Relaxed structures from a DFT study of the aqueous oxidation of the Si-H bond of Si(GeH3)3-H (a cluster model of SiGe) by peracetic acid; 3 further explicit waters, one-step oxidation

They can include metastable forms and fragments. Learned potentials proposed many of the starting structures.

The reactants' complex (2 C, 3 Ge, 20 H, 6 O and 1 Si atoms, singlet), relaxed in B3LYP-D4 in a continuum of water:
32
pbc="F F F"
Ge -1.433 0.49 2.297
Si -0.508 1.338 0.264
Ge 1.02 3.109 0.758
Ge -2.234 2.148 -1.175
H 0.229 0.255 -0.434
O 1.812 -2.525 -1.266
O 2.487 -1.604 -0.404
C 1.984 -1.583 0.848
C 2.787 -0.671 1.723
O 1.023 -2.237 1.2
O -1.458 -2.725 -0.033
O -1.863 -1.544 -2.463
O 0.707 -0.954 -3.035
H -0.327 0.002 3.255
H -2.401 -0.686 2.041
H -2.228 1.604 3.011
H 1.716 3.615 -0.524
H 2.112 2.652 1.748
H 0.268 4.298 1.392
H -1.648 2.664 -2.507
H -3.259 1.039 -1.505
H -2.995 3.308 -0.501
H 1.402 -1.893 -1.95
H 3.359 -1.294 2.429
H 3.477 -0.046 1.145
H 2.094 -0.045 2.303
H -2.427 -0.77 -2.314
H -2.022 -2.295 0.63
H -1.746 -1.951 -1.566
H -0.263 -1.088 -2.859
H 0.881 -0.029 -2.802
H -0.546 -2.581 0.296

The products' complex (2 C, 3 Ge, 20 H, 6 O and 1 Si atoms, singlet), relaxed in B3LYP-D4 in a continuum of water:
32
pbc="F F F"
Ge 2.145 -2.577 -2.261
Si 0.576 -0.994 -1.373
Ge -0.588 -2.029 0.452
Ge -0.996 -0.361 -3.063
H 0.684 1.956 -1.199
O 1.372 0.4 -0.901
O -1.947 2.235 0.117
C -1.605 1.844 1.329
C -2.76 1.434 2.193
O -0.434 1.845 1.707
O 0.958 0.087 3.262
O 2.854 0.138 1.284
O 0.133 2.763 -1.367
H 2.89 -2.008 -3.489
H 3.206 -2.954 -1.202
H 1.428 -3.873 -2.696
H -1.3 -3.3 -0.063
H -1.656 -1.106 1.07
H 0.379 -2.461 1.577
H -0.309 0.434 -4.193
H -2.138 0.502 -2.49
H -1.617 -1.632 -3.679
H 1.954 0.331 -0.088
H -2.402 0.907 3.086
H -3.301 2.344 2.502
H -3.46 0.805 1.626
H 0.522 -0.778 3.22
H 0.342 0.701 2.798
H 2.216 0.062 2.039
H 3.327 -0.708 1.265
H 0.656 3.507 -1.031
H -1.127 2.487 -0.432
